Relaxed structures: P63/mmc Tb(10-11) on I-42d SiO2(001)

3 cells of Tb(10-11) on 3 of SiO2(001), with [2-1-1-3] along [110]; the film is strained by +3.8% and −2.0% in the plane and −0.6% along its normal. The learned potential PET-MAD placed the film on the substrate, for up to three pairs of terminations. DFT then relaxed up to 6 Å on each side of the interface, with the rest of the substrate held and the rest of the film rigid, and the same atoms of each slab alone.

The interface (O60Si30Tb30), relaxed in r2SCAN+rVV10:
120
Lattice="4.8856 4.8856 0 -9.7713 4.8856 0 0 0 43.2" pbc="T T F"
O -2.706 3.161 6.505
O 2.179 3.161 6.505
O -2.706 8.046 6.505
Si -7.086 4.274 7.391
Si -2.2 4.274 7.391
Si 2.685 4.274 7.391
O -5.567 4.529 7.807
O -0.682 4.529 7.807
O 4.204 4.529 7.807
O -7.985 5.303 8.251
O -3.099 5.303 8.251
O 1.787 5.303 8.251
Si -9.439 5.085 8.93
Si -4.553 5.085 8.93
Si 0.332 5.085 8.93
O -0.258 1.563 9.546
O -5.143 6.449 9.546
O -0.258 6.449 9.546
O -4.333 3.999 10.106
O 0.553 3.999 10.106
O -4.333 8.884 10.106
Si -4.828 2.606 10.739
Si 0.057 2.606 10.739
Si -4.828 7.492 10.739
O -1.257 2.931 11.606
O -6.142 7.817 11.606
O -1.257 7.817 11.606
O -3.687 1.95 11.67
O 1.199 1.95 11.67
O -3.687 6.835 11.67
Si -2.443 2.443 12.572
Si 2.443 2.443 12.572
Si -2.443 7.329 12.572
O -1.916 1.221 13.484
O -2.97 3.664 13.484
O 1.916 3.664 13.484
O -6.801 6.107 13.484
O -1.916 6.107 13.484
O -2.97 8.55 13.484
Si -7.328 4.886 14.397
Si -2.443 4.886 14.397
Si 2.443 4.886 14.397
O -6.107 4.359 15.309
O -1.221 4.359 15.309
O 3.664 4.359 15.309
O -8.55 5.413 15.309
O -3.664 5.413 15.309
O 1.221 5.413 15.309
Si 0 0 16.221
Si -4.886 4.886 16.221
Si 0 4.886 16.221
O -0.527 1.221 17.134
O -4.358 3.664 17.134
O 0.527 3.664 17.134
O -5.413 6.107 17.134
O -0.527 6.107 17.134
O -4.359 8.55 17.134
Si -4.886 2.443 18.046
Si 0 2.443 18.046
Si -4.886 7.329 18.046
O 1.235 1.84 18.892
O -1.242 7.846 18.927
O -3.673 2.033 19.014
O -1.191 2.984 18.988
O -3.667 6.808 18.963
O -6.104 7.79 19.009
Si -2.389 2.42 19.912
Si -7.357 7.235 19.86
Si -2.396 7.225 19.859
O -1.921 1.01 20.555
O -1.86 5.922 20.642
O 1.807 3.525 20.774
O -6.915 6.007 20.814
O -2.795 8.361 20.926
O -2.727 3.492 21.072
Si 2.181 4.88 21.544
Si -7.382 4.8 21.766
Si -2.526 4.947 21.754
O 0.848 5.574 22.118
O -3.953 5.57 22.196
O -8.735 5.042 22.634
O 3.259 4.555 22.738
O -6.285 4.598 22.967
Si -0.447 0.901 23.052
O -1.541 4.901 23.078
Si -5.035 5.723 23.465
Si 0.079 5.391 23.575
O 0.72 3.983 24.205
O -4.234 4.797 24.639
O -0.279 0.354 24.709
Tb -8.009 4.379 24.885
Tb 2.768 3.98 25.108
Tb -2.219 5.816 25.259
Tb -0.521 2.537 25.365
Tb -4.2 2.792 25.633
Tb -5.33 6.053 26.359
Tb 0.178 4.951 28.012
Tb -1.713 8.104 28.026
Tb 1.657 1.768 28.107
Tb -1.801 1.91 28.507
Tb -5.114 8.543 28.468
Tb -3.362 4.935 28.604
Tb -4.3 2.464 30.746
Tb 2.214 4.092 30.746
Tb -5.929 5.721 30.746
Tb 0.391 0.981 31.198
Tb -1.237 4.238 31.198
Tb -2.866 7.495 31.198
Tb -2.128 1.599 33.52
Tb -3.756 4.856 33.52
Tb -5.385 8.113 33.52
Tb 0.919 3.373 33.996
Tb -7.223 5.002 33.996
Tb -0.709 6.63 33.996
Tb 0.017 0.688 36.162
Tb -1.612 3.945 36.162
Tb -3.24 7.202 36.162
Tb -5.098 4.158 36.581
Tb 1.417 5.786 36.581
Tb -6.726 7.415 36.581

The strained slab of P63/mmc Tb(10-11) alone (Tb30), relaxed in r2SCAN+rVV10:
30
Lattice="4.8856 4.8856 0 -9.7713 4.8856 0 0 0 25.6" pbc="T T F"
Tb -0.571 2.55 7.274
Tb -2.199 5.806 7.272
Tb -3.825 9.065 7.269
Tb -4.028 2.813 7.646
Tb 2.487 4.443 7.648
Tb -5.655 6.072 7.648
Tb 1.604 1.753 9.825
Tb -6.54 3.382 9.825
Tb -0.025 5.011 9.827
Tb -1.884 1.889 10.291
Tb -3.512 5.145 10.289
Tb -5.14 8.403 10.288
Tb -4.397 2.51 12.577
Tb 2.117 4.139 12.577
Tb -6.025 5.767 12.577
Tb 0.294 1.027 13.03
Tb -1.334 4.284 13.03
Tb -2.963 7.541 13.03
Tb -2.224 1.645 15.352
Tb -3.853 4.902 15.352
Tb -5.482 8.159 15.352
Tb 0.823 3.419 15.827
Tb -7.32 5.048 15.827
Tb -0.806 6.676 15.827
Tb -0.08 0.734 17.993
Tb -1.708 3.991 17.993
Tb -3.337 7.248 17.993
Tb -5.194 4.204 18.412
Tb 1.32 5.832 18.412
Tb -6.823 7.461 18.412
